Relaxed point defects in KO (Cmce)

Each is one defect in a periodic cell, named by the atoms that it adds and removes. Nearby atoms may have rearranged, and its site needn't be the most stable one. Unless it was free, the lattice is the bulk crystal's, which may come from another functional.

One K vacancy (K23O24, charge -1), relaxed in r2SCAN:
47
Lattice="0 6.9595 6.4513 0 -6.9595 6.4513 10.0418 -3.4798 0" pbc="T T T"
K 8.398 -4.636 1.6
K 5.11 -1.14 1.616
K 1.699 -1.007 1.589
O 6.777 -2.89 2.736
O 0.015 -2.891 2.758
O 3.474 0.53 2.793
O 6.759 -4.106 3.642
O 3.366 -0.68 3.69
O 9.916 -0.518 3.764
K 1.651 1.163 4.661
K 8.41 -5.852 4.832
K 5.049 -5.839 4.832
K 1.701 -2.382 4.835
K 5.108 -2.339 4.807
K 8.382 -2.335 4.844
K 8.281 1.162 4.846
K 1.671 4.58 4.814
K 4.983 1.093 4.877
K 1.707 -5.793 4.995
O 3.465 -4.019 5.883
O 6.737 -7.581 5.986
O 10.04 -4.09 5.966
O 3.375 2.862 6.018
O 0.004 6.287 5.957
O 6.686 -0.604 6.057
O 9.942 -9.903 6.848
O 3.427 -2.799 6.772
O 6.74 -6.359 6.884
O 0.035 0.599 6.874
O 3.351 4.089 6.912
O 6.666 0.609 6.958
K 8.61 -8.047 7.995
K 8.321 -4.575 8.044
K 4.802 -4.579 8.089
K 1.664 -1.266 8.058
K 4.956 -1.114 8.063
K 8.378 -1.138 8.056
K 1.678 2.325 8.057
K 5 2.378 8.106
O 6.629 -2.857 9.208
O 9.948 -6.254 9.329
O 3.301 0.607 9.259
O 6.616 -4.082 10.095
O 10.036 -0.634 10.11
O 3.339 -0.609 10.156
K 8.377 -2.406 11.238
K 4.998 -2.344 11.303

One O vacancy (K24O23, charge -2, atomic moments summing to 1.7 μB), relaxed in r2SCAN:
47
Lattice="0 6.9595 6.4513 0 -6.9595 6.4513 10.0418 -3.4798 0" pbc="T T T"
K 1.704 -1.056 1.529
K 4.925 -1.007 1.52
K 8.261 -4.481 1.663
O 6.689 -2.468 2.545
O 0.031 -2.562 2.59
O 3.296 0.725 2.796
O 0.038 2.854 3.594
O 3.321 -0.522 3.657
O 6.642 -4.382 3.912
K 1.602 -2.413 4.718
K 5.071 -2.4 4.698
K 8.275 -2.442 4.728
K 8.479 -5.96 4.795
K 4.956 -5.931 4.9
K 1.638 1.141 4.868
K 5.038 1.081 4.856
K 8.463 1.142 4.937
K 1.594 4.631 4.927
O 6.673 -7.573 5.986
O 3.333 -4.081 5.987
O 0.013 -0.585 6.015
O 6.744 -0.619 6.022
O 3.329 2.836 6.04
O 10.039 3.027 6.147
O 6.703 -6.353 6.881
O 3.338 -2.848 6.863
O 10.024 -2.834 6.902
O 6.683 0.614 6.902
O 3.355 4.072 6.908
K 8.455 -8.025 7.889
K 1.667 -4.568 7.989
K 5.036 -4.584 7.992
K 8.36 -4.573 8.026
K 1.674 -1.086 8.029
K 5.075 -1.133 8.03
K 8.461 -1.008 8.218
K 1.627 2.421 8.226
K 5.11 2.439 8.18
O 0.04 -2.852 9.198
O 6.664 -2.91 9.232
O 3.378 0.525 9.215
O 6.641 -4.166 10.078
O 3.387 -0.736 10.059
O 0.043 2.499 10.423
K 5.025 -2.418 11.315
K 8.289 -2.492 11.368
K 1.769 0.962 11.353

One O vacancy (K24O23, charge -4), loosely relaxed in r2SCAN:
47
Lattice="0 6.9595 6.4513 0 -6.9595 6.4513 10.0418 -3.4798 0" pbc="T T T"
K 8.285 -4.544 1.76
K 1.816 -1.057 1.833
K 4.9 -0.912 1.755
O 6.801 -2.461 2.518
O 3.231 1.124 2.463
O 0.065 -2.915 2.831
O 0.041 2.904 3.632
O 6.713 -4.643 3.901
O 3.314 -1.149 4.028
K 8.258 -2.436 4.699
K 4.906 0.896 4.692
K 1.8 1.014 4.657
K 5.201 -2.602 4.836
K 1.645 4.646 4.929
K 4.924 -6.027 4.978
K 8.438 -6.005 4.956
K 1.556 -2.497 5.003
K 8.516 1.159 5.024
O 6.687 -7.625 6.042
O 3.321 -4.125 5.999
O 9.988 -4.065 6.005
O 6.763 -0.566 5.95
O 3.321 2.864 6.009
O 0.045 6.723 6.339
O 0.041 0.667 6.845
O 6.664 0.659 6.842
O 6.713 -6.383 6.916
O 3.301 -2.919 6.91
O 3.36 4.114 6.873
K 1.493 -4.575 7.83
K 8.457 -7.989 7.928
K 4.926 -0.992 7.861
K 8.432 -0.961 7.934
K 1.663 -1.114 7.982
K 1.729 2.391 8.046
K 5.144 -4.433 8.068
K 8.232 -4.446 8.154
K 5.168 2.536 8.17
O 6.705 -2.393 8.98
O 3.26 0.611 9.227
O 0.04 -2.781 9.25
O 3.251 -0.666 10.045
O 0.032 2.748 10.076
O 6.751 -4.478 10.325
K 5.101 -2.535 11.136
K 8.225 -2.466 11.163
K 1.691 1.081 11.304

One O vacancy (K24O23, charge -1, atomic moments summing to 0.9 μB), relaxed in r2SCAN:
47
Lattice="0 6.9595 6.4513 0 -6.9595 6.4513 10.0418 -3.4798 0" pbc="T T T"
K 1.71 -1.062 1.527
K 4.983 -1.092 1.592
O 10.029 -6.009 2.602
O 6.663 -2.804 2.777
O 3.341 0.676 2.782
O 0.003 2.808 3.592
O 6.637 -4.032 3.663
O 3.369 -0.557 3.658
K 8.439 -5.896 4.732
K 1.592 -2.415 4.732
K 5.053 -5.839 4.809
K 4.98 -2.319 4.824
K 5.037 1.114 4.844
K 8.364 -2.372 4.858
K 1.673 1.114 4.866
K 8.467 1.16 4.913
K 1.593 4.638 4.907
O 6.666 -7.581 6.005
O 3.374 -4.091 5.991
O 0.005 -0.594 6.026
O 6.736 -0.617 6.006
O 3.317 2.856 6.024
O 0.007 6.515 6.123
O 6.695 -6.352 6.887
O 3.337 -2.871 6.884
O 0.001 0.633 6.919
O 6.674 0.604 6.894
O 3.378 4.083 6.903
K 8.361 -8.085 7.995
K 1.662 -4.609 7.976
K 5.024 -4.606 8.03
K 5.074 -1.157 8.042
K 8.312 2.43 7.976
K 8.381 -4.584 8.055
K 1.684 -1.096 8.059
K 5.012 2.348 8.056
K 8.459 -1.031 8.223
K 1.591 2.455 8.229
O 0.005 -2.912 9.175
O 6.67 -2.917 9.221
O 3.411 0.563 9.21
O 6.649 -4.161 10.083
O 3.427 -0.674 10.083
O 0.002 2.561 10.442
K 8.294 -2.478 11.345
K 5.012 -2.404 11.283
K 1.761 1 11.333

One O vacancy (K24O23, charge -3, atomic moments summing to 0.9 μB), loosely relaxed in r2SCAN:
47
Lattice="0 6.9595 6.4513 0 -6.9595 6.4513 10.0418 -3.4798 0" pbc="T T T"
K 1.728 -0.982 1.4
K 8.257 -4.444 1.522
K 4.896 -0.986 1.502
O 6.69 -2.419 2.517
O 0.043 -2.219 2.583
O 3.31 0.779 2.789
O 0.048 2.793 3.487
O 3.339 -0.485 3.628
O 6.608 -4.371 3.901
O 0.026 -4.582 4.395
K 8.294 -2.482 4.689
K 1.512 -2.429 4.703
K 5.051 -2.362 4.665
K 8.524 -5.96 4.762
K 8.444 1.017 4.846
K 4.929 -5.916 4.896
K 1.615 1.113 4.857
K 5.041 1.063 4.869
K 1.629 4.513 4.859
O 10.037 2.752 5.94
O 6.619 -7.543 5.97
O 3.391 -4.042 5.965
O 6.736 -0.672 6.034
O 10.036 -4.003 6.093
O 3.353 2.783 6.077
O 6.672 -6.326 6.87
O 3.363 -2.815 6.85
O 6.695 0.575 6.897
O 3.367 4.035 6.925
O 10.019 -2.756 6.965
K 8.464 -7.993 7.785
K 1.653 -4.555 7.868
K 5.032 -4.558 7.988
K 1.674 -1.05 8.041
K 5.103 -1.145 8.039
K 8.362 -4.531 8.051
K 5.123 2.421 8.171
K 8.56 -0.861 8.446
K 1.546 2.558 8.441
O 0.048 -2.887 9.125
O 3.398 0.512 9.223
O 6.655 -2.913 9.261
O 3.426 -0.769 10.042
O 6.604 -4.194 10.071
K 5.028 -2.436 11.334
K 1.799 0.846 11.435
K 8.249 -2.612 11.475

One O vacancy (K24O23, charge -5, atomic moments summing to 2.6 μB), relaxed in r2SCAN:
47
Lattice="0 6.9595 6.4513 0 -6.9595 6.4513 10.0418 -3.4798 0" pbc="T T T"
K 8.287 -4.462 1.618
K 1.784 -0.981 1.64
K 4.896 -0.953 1.64
O 0.035 -2.518 2.642
O 6.694 -2.522 2.55
O 3.315 1.017 2.562
O 6.652 -4.527 3.845
O 0.021 2.485 3.786
O 3.364 -1.028 3.859
K 8.481 -6.028 4.83
K 1.543 -2.512 4.843
K 5.163 -2.547 4.813
K 8.25 -2.518 4.792
K 4.908 0.925 4.788
K 1.791 0.956 4.789
K 1.544 4.524 4.796
K 8.541 1.032 4.862
K 4.95 -5.994 4.957
O 3.331 -4.112 6.014
O 10.014 -4.057 6.008
O 6.745 -0.604 5.988
O 3.329 2.828 6.044
O 6.702 -7.604 6.051
O 0.032 6.47 6.177
O 6.674 0.641 6.849
O 6.691 -6.34 6.892
O 3.359 -2.862 6.862
O 0.014 0.678 6.859
O 3.357 4.101 6.866
K 1.747 -0.973 7.911
K 4.953 -0.996 7.897
K 1.546 -4.412 8.043
K 8.44 -7.842 8.121
K 5.15 -4.443 8.061
K 8.257 -4.361 8.091
K 8.482 -0.92 8.104
K 5.114 2.474 8.134
K 1.607 2.489 8.199
O 0.043 -2.447 9.008
O 6.641 -2.438 9.052
O 3.358 0.636 9.264
O 3.365 -0.671 10.043
O 6.651 -4.478 10.281
O 0.034 2.433 10.381
K 5.071 -2.513 11.181
K 8.229 -2.587 11.289
K 1.756 0.939 11.421

One interstitial K atom (K25O24, charge +1), relaxed in r2SCAN:
49
Lattice="0 6.9595 6.4513 0 -6.9595 6.4513 10.0418 -3.4798 0" pbc="T T T"
K 8.343 -4.587 1.61
K 1.625 -1.095 1.619
K 4.989 -1.012 1.615
O 0.019 -2.837 2.827
O 6.705 -2.799 2.77
O 3.221 0.644 2.841
O 6.709 -3.97 3.733
O 3.21 -0.578 3.705
O 0.138 2.913 3.663
K 4.813 -2.288 4.579
K 8.609 -2.298 4.552
K 4.987 -5.826 4.817
K 8.372 -5.839 4.819
K 1.669 -5.813 4.872
K 1.617 -2.348 4.935
K 5.011 1.071 4.9
K 8.405 1.072 4.892
K 1.726 4.652 4.891
K 1.684 1.157 4.956
O 3.47 -4.057 6.027
O 6.713 -0.729 6.023
O 3.401 2.902 6.046
O 9.991 2.908 6.01
O 6.677 -7.428 6.067
O 9.898 -4.073 6.058
K 6.75 -3.41 6.476
O 9.985 -9.792 6.906
O 6.681 -6.172 6.924
O 3.514 -2.818 6.89
O 9.845 -2.829 6.911
O 6.71 0.53 6.873
O 3.407 4.121 6.942
K 8.389 -7.963 8.037
K 1.679 -4.566 8.006
K 1.718 -1.05 8.015
K 5.008 -1.049 8.124
K 8.401 -1.045 8.139
K 1.676 2.415 8.079
K 5.059 2.374 8.077
K 4.822 -4.632 8.332
K 8.564 -4.631 8.366
O 6.688 -2.919 9.212
O 3.326 0.659 9.241
O 0.154 -2.825 9.251
O 3.322 -0.571 10.122
O 6.682 -4.092 10.173
O 0.018 2.892 10.159
K 5.042 -2.309 11.327
K 8.333 -2.313 11.326

One interstitial O atom (K24O25, charge -2), relaxed in r2SCAN:
49
Lattice="0 6.9595 6.4513 0 -6.9595 6.4513 10.0418 -3.4798 0" pbc="T T T"
K 4.957 -1.169 1.687
K 8.413 -1.16 1.697
K 1.624 -1.134 1.653
O 6.677 -2.932 2.599
O 9.942 -6.353 2.766
O 3.269 0.598 2.774
O 6.689 -4.208 3.404
O 3.266 -0.616 3.684
O 0.046 2.905 3.701
K 5.06 -2.475 4.816
K 1.593 -2.351 4.818
K 1.63 1.14 4.834
K 4.932 1.184 4.783
K 8.396 1.199 4.774
K 8.246 -2.457 4.86
K 5.154 -5.655 5.048
K 8.22 -5.676 5.03
O 6.681 -0.416 5.783
O 3.175 -4.088 5.998
O 0.105 -0.596 6.045
O 3.241 2.895 6.019
O 0.075 6.37 5.989
O 6.687 -7.655 6.142
O 6.641 -3.436 6.476
O 6.661 0.723 6.773
O 0.064 -6.352 6.91
O 3.174 -2.861 6.872
O 0.115 0.631 6.92
O 3.234 4.091 6.943
O 6.685 -6.506 7.122
K 5.165 -1.318 7.828
K 8.204 -1.255 7.896
K 4.964 2.304 7.988
K 8.367 2.319 7.957
K 1.673 -4.605 8.091
K 5.072 -4.475 8.086
K 8.255 -4.46 8.075
K 1.709 -1.099 8.104
K 1.619 2.361 8.123
O 0.045 -2.842 9.239
O 3.39 0.632 9.255
O 6.668 -2.727 9.528
O 9.937 -0.6 10.124
O 3.401 -0.574 10.162
O 6.657 -4.006 10.328
K 1.686 -2.318 11.277
K 1.681 1.14 11.254
K 4.97 -2.285 11.405
K 8.381 -2.296 11.394

One interstitial O atom (K24O25, charge -4, atomic moments summing to 1.8 μB), relaxed in r2SCAN:
49
Lattice="0 6.9595 6.4513 0 -6.9595 6.4513 10.0418 -3.4798 0" pbc="T T T"
K 1.73 -1.059 1.553
K 4.933 -1.121 1.621
O 9.943 -5.964 2.573
O 6.681 -2.777 2.615
O 3.324 0.66 2.802
O 6.699 -4.083 3.372
O 3.312 -0.592 3.671
O 0.025 2.836 3.655
K 1.534 -2.443 4.726
K 4.959 1.12 4.842
K 8.446 1.116 4.827
K 5.131 -5.732 4.883
K 8.29 -5.749 4.857
K 5.072 -2.461 4.879
K 8.277 -2.487 4.898
K 1.648 1.102 4.854
K 1.626 4.544 4.895
O 6.711 -0.469 5.903
O 3.217 -4.067 6.003
O 3.241 2.853 6.014
O 0.104 6.378 5.972
O 6.699 -7.708 6.101
O 0.144 -0.619 6.061
O 6.667 -3.594 6.381
O 6.707 0.73 6.819
O 0.123 -6.33 6.875
O 3.2 -2.818 6.856
O 0.103 0.631 6.912
O 3.259 4.064 6.917
O 6.694 -6.53 7.046
K 5.053 2.443 7.897
K 8.324 2.49 7.868
K 5.08 -4.458 8.027
K 8.298 -4.489 8.006
K 8.457 -8.09 8.059
K 1.692 -4.558 8.051
K 5.079 -1.164 8.083
K 8.326 -1.131 8.112
K 1.791 -1.002 8.198
K 1.506 2.486 8.162
O 3.429 0.935 9.006
O 0.026 -2.872 9.238
O 6.712 -2.859 9.492
O 6.711 -4.161 10.262
O 3.445 -0.982 10.33
O 9.972 -0.914 10.359
K 1.87 1.013 11.199
K 8.35 -2.44 11.445
K 5.078 -2.47 11.468

One interstitial O atom (K24O25, charge -1, atomic moments summing to 0.8 μB), loosely relaxed in r2SCAN:
49
Lattice="0 6.9595 6.4513 0 -6.9595 6.4513 10.0418 -3.4798 0" pbc="T T T"
K 8.356 -4.594 1.58
K 1.63 -1.122 1.635
K 4.974 -1.148 1.66
K 8.388 -1.143 1.662
O 6.677 -2.879 2.742
O 9.951 -6.35 2.77
O 3.286 0.608 2.775
O 6.681 -4.12 3.574
O 3.284 -0.608 3.676
O 0.019 2.893 3.696
K 1.61 -2.355 4.821
K 5.005 -2.373 4.85
K 1.65 1.14 4.84
K 4.951 1.169 4.812
K 8.372 1.175 4.81
K 1.673 4.628 4.837
K 8.33 -2.367 4.86
K 5.083 -5.757 4.952
K 8.28 -5.759 4.955
O 6.663 -0.444 5.912
O 3.229 -4.085 6.001
O 0.072 -0.597 6.029
O 3.277 2.888 6.025
O 0.034 6.366 5.995
O 6.683 -7.662 6.075
O 6.671 -3.439 6.489
O 6.656 0.737 6.846
O 0.025 -6.342 6.898
O 3.227 -2.865 6.886
O 0.081 0.623 6.915
O 3.268 4.099 6.929
O 6.678 -6.478 7.005
K 5.067 -1.181 7.958
K 8.259 -1.185 7.959
K 1.658 -4.601 8.079
K 5.006 -4.568 8.066
K 8.341 -4.562 8.076
K 1.694 -1.106 8.093
K 1.629 2.365 8.106
K 4.978 2.365 8.053
O 0.021 -2.851 9.245
O 3.394 0.624 9.248
O 6.659 -2.812 9.356
O 3.396 -0.59 10.146
O 9.951 -0.604 10.119
O 6.659 -4.054 10.183
K 4.986 -2.339 11.347
K 8.361 -2.338 11.323
K 1.673 1.135 11.265

One interstitial O atom (K24O25, charge -3, atomic moments summing to 2.5 μB), loosely relaxed in r2SCAN:
49
Lattice="0 6.9595 6.4513 0 -6.9595 6.4513 10.0418 -3.4798 0" pbc="T T T"
K 8.296 -4.459 1.476
K 1.728 -1.046 1.539
K 4.958 -1.109 1.605
O 9.955 -5.953 2.583
O 6.676 -2.768 2.763
O 3.345 0.663 2.8
O 6.686 -4.05 3.539
O 3.336 -0.585 3.664
O 0.01 2.834 3.651
K 1.553 -2.445 4.732
K 5.026 -5.856 4.786
K 8.356 -5.828 4.799
K 8.426 1.108 4.846
K 4.997 -2.38 4.862
K 8.378 -2.401 4.859
K 1.675 1.101 4.869
K 4.985 1.118 4.856
K 1.626 4.538 4.913
O 3.27 -4.076 6.006
O 6.709 -0.514 5.971
O 3.284 2.855 6.02
O 0.05 6.37 5.984
O 6.691 -7.677 6.057
O 0.111 -0.613 6.052
O 6.694 -3.543 6.39
O 0.068 -6.331 6.878
O 3.249 -2.836 6.871
O 0.068 0.629 6.913
O 6.703 0.703 6.854
O 3.304 4.074 6.913
O 6.686 -6.469 6.951
K 5.072 2.46 7.946
K 8.42 -8.081 8.047
K 1.673 -4.563 8.037
K 8.386 -4.57 8.031
K 5.02 -4.543 8.037
K 5.022 -1.095 8.139
K 8.377 -1.07 8.148
K 1.789 -1.001 8.193
K 1.528 2.5 8.153
O 3.422 0.941 9.013
O 0.01 -2.877 9.24
O 6.711 -2.904 9.346
O 6.713 -4.184 10.134
O 3.437 -0.978 10.341
O 9.97 -0.908 10.359
K 1.827 1.007 11.214
K 5.097 -2.493 11.417
K 8.325 -2.452 11.399

K in place of one O atom (K25O23, charge -1), relaxed in r2SCAN:
48
Lattice="0 6.9595 6.4513 0 -6.9595 6.4513 10.0418 -3.4798 0" pbc="T T T"
K 4.902 -1.153 1.445
K 8.401 -4.599 1.614
K 1.667 -1.212 1.606
O 6.708 -2.774 2.696
O 3.389 0.656 2.689
K 7.366 0.095 3.273
O 9.922 -0.769 3.54
O 6.617 -4.029 3.552
O 3.438 -0.562 3.586
K 8.517 -6.114 4.702
K 5.11 -5.837 4.727
K 1.601 -2.505 4.682
K 4.978 -2.324 4.706
K 1.689 1.122 4.684
K 8.368 -2.556 4.785
K 4.955 1.15 4.848
K 1.781 -5.887 4.916
K 9.155 0.613 5.739
O 0.107 -4.186 5.777
O 6.748 -0.618 5.848
O 6.577 -7.661 5.929
O 3.537 -4.08 5.906
O 0.11 -0.561 5.91
O 3.332 2.857 5.876
O 0.152 6.338 6.083
O 3.458 -2.86 6.791
O 6.7 0.574 6.78
O 0.041 0.659 6.809
O 3.417 4.063 6.767
O 6.742 -6.511 6.899
K 8.621 -8.399 7.523
K 8.49 -4.708 7.825
K 1.622 -4.496 7.828
K 5.033 -4.638 7.947
K 1.708 -1.183 7.92
K 5.103 -1.18 7.946
K 5.079 2.365 7.939
K 1.737 2.356 8.005
K 8.302 -1.238 8.059
O 9.964 0.501 8.855
O 6.795 -3.039 9.123
O 3.415 0.57 9.092
O 9.917 -6.377 9.309
O 6.704 -4.284 9.974
O 3.502 -0.662 9.963
K 8.635 -2.635 11.127
K 1.792 -2.262 11.143
K 5.134 -2.442 11.156

K in place of one O atom (K25O23, charge +2, atomic moments summing to 0.8 μB), loosely relaxed in r2SCAN:
48
Lattice="0 6.9595 6.4513 0 -6.9595 6.4513 10.0418 -3.4798 0" pbc="T T T"
K 4.899 -1.261 1.424
K 8.334 -4.618 1.637
K 1.642 -1.141 1.624
K 7.497 -0.477 2.678
O 10.038 -6.419 2.796
O 6.639 -2.94 2.808
O 3.406 0.537 2.753
O 9.994 -0.738 3.524
O 3.426 -0.687 3.597
O 6.614 -4.173 3.656
K 5.042 -5.974 4.796
K 8.358 -5.88 4.813
K 1.692 -2.385 4.81
K 4.983 -2.447 4.81
K 1.663 1.007 4.816
K 5.014 1.086 4.829
K 8.375 -2.498 4.853
K 1.552 4.712 4.931
K 8.543 1.259 5.014
O 6.797 -0.602 5.867
O 3.249 2.843 5.865
O 0.026 -0.676 5.98
O 3.068 -4.17 6.212
O 0.002 6.643 6.202
O 7.086 -7.766 6.256
O 0.025 0.56 6.842
O 6.723 0.561 6.808
O 3.311 4.02 6.786
O 6.689 -6.451 6.85
O 3.424 -2.875 6.864
K 9.783 -8.263 7.166
K 5.141 -4.71 7.868
K 8.437 -4.607 7.999
K 5.087 -1.188 7.98
K 8.386 -1.174 8.005
K 1.678 -1.109 8.019
K 1.686 2.297 8.026
K 5.007 2.284 7.981
K 2.341 -4.098 8.857
O 9.997 -6.422 9.17
O 6.674 -3.001 9.155
O 3.417 0.501 9.2
O 6.692 -4.242 10.006
O 3.404 -0.736 10.055
O 0.009 2.809 10.119
K 8.338 -2.482 11.113
K 1.771 1.057 11.221
K 5.079 -2.465 11.255

O in place of one K atom (K23O25, charge -1), loosely relaxed in r2SCAN:
48
Lattice="0 6.9595 6.4513 0 -6.9595 6.4513 10.0418 -3.4798 0" pbc="T T T"
K 1.724 -1.079 1.515
K 5.194 -1.132 1.589
O 0.053 -2.937 2.707
O 6.85 -2.944 2.712
O 3.469 0.452 2.735
O 6.796 -4.167 3.607
O 3.346 -0.763 3.608
O 9.658 -0.582 3.948
K 1.614 1.15 4.509
K 5.166 -2.328 4.706
K 8.455 -5.916 4.769
K 1.681 -2.388 4.815
K 4.937 1.016 4.839
K 1.765 4.536 4.819
K 8.28 -2.436 4.927
K 8.163 1.249 4.883
K 5.106 -5.796 4.972
K 1.787 -5.739 5.044
O 0.058 6.213 5.83
O 6.814 -7.678 5.929
O 3.526 -3.895 5.901
O 10.035 -4.129 5.993
O 6.701 -0.592 6.037
O 3.411 2.814 5.989
O 3.51 -2.557 6.605
O 9.951 -9.993 6.732
O 6.935 -6.489 6.85
O 10.017 -2.924 6.904
O 6.671 0.625 6.929
O 3.384 4.043 6.879
K 8.72 -8.194 7.94
K 8.202 -4.624 7.988
K 1.755 -1.156 8.016
K 8.375 -1.142 8.029
K 1.712 2.286 8.018
K 8.447 2.269 8.02
K 5.03 -1.05 8.079
K 5.025 2.367 8.107
K 4.111 -4.252 8.433
O 1.334 -3.631 8.838
O 6.569 -2.889 9.153
O 3.378 0.652 9.329
O 0.102 -3.108 9.392
O 6.578 -4.11 10.041
O 0.041 2.799 10.052
O 3.4 -0.577 10.208
K 8.418 -2.44 11.13
K 5.051 -2.357 11.313
